Relaxed surfaces of Th2TeO3 (P4/nmm)

Miller indices refer to the conventional cell with roughly a = 4.0 Å, c = 13.4 Å. A slab's termination, or an adsorbate's site, needn't be the most stable one. Unless it was free, the lattice is the bulk crystal's, which may come from another functional.

A (001) slab (6 O, 2 Te and 4 Th atoms), relaxed in r2SCAN+rVV10:
12
Lattice="3.9845 0 0 0 3.9845 0 0 0 27.1051" pbc="T T F"
Te 0.996 0.996 7.786
Th 2.988 2.988 9.434
O 2.988 0.996 10.785
O 0.996 2.988 10.785
Th 0.996 0.996 12.162
O 2.988 0.996 13.553
O 0.996 2.988 13.553
Th 2.988 2.988 14.944
O 2.988 0.996 16.32
O 0.996 2.988 16.32
Th 0.996 0.996 17.671
Te 2.988 2.988 19.319
